Relaxed structures: F-43m InAs(110) on F-43m InP(110)

1 cell of InAs(110) on 1 of InP(110), with [1-10] along [1-10]; the film is strained by −3.3% and −3.3% in the plane and +2.8% along its normal. The learned potential PET-MAD placed the film on the substrate, for up to three pairs of terminations. DFT then relaxed up to 6 Å on each side of the interface, with the rest of the substrate held and the rest of the film rigid, and the same atoms of each slab alone.

The strained slab of F-43m InAs(110) alone (11 As and 11 In atoms), relaxed in r2SCAN+rVV10:
22
Lattice="4.162 0 0 0 5.886 0 0 0 35.84" pbc="T T F"
As 4.139 1.235 6.565
In 2.058 2.557 7.324
In 4.139 0.081 8.955
As 2.058 4.415 9.123
As 4.141 1.428 11.244
In 2.06 2.977 11.319
In 4.14 0.066 13.492
As 2.059 4.413 13.492
As 4.14 1.47 15.705
In 2.059 3.009 15.705
In 4.14 0.066 17.919
As 2.059 4.413 17.918
As 4.14 1.47 20.131
In 2.059 3.009 20.132
In 4.14 0.066 22.345
As 2.059 4.413 22.345
In 2.061 2.982 24.517
As 4.142 1.435 24.582
As 2.06 4.416 26.718
In 4.141 0.078 26.86
In 2.058 2.554 28.506
As 4.139 1.228 29.259
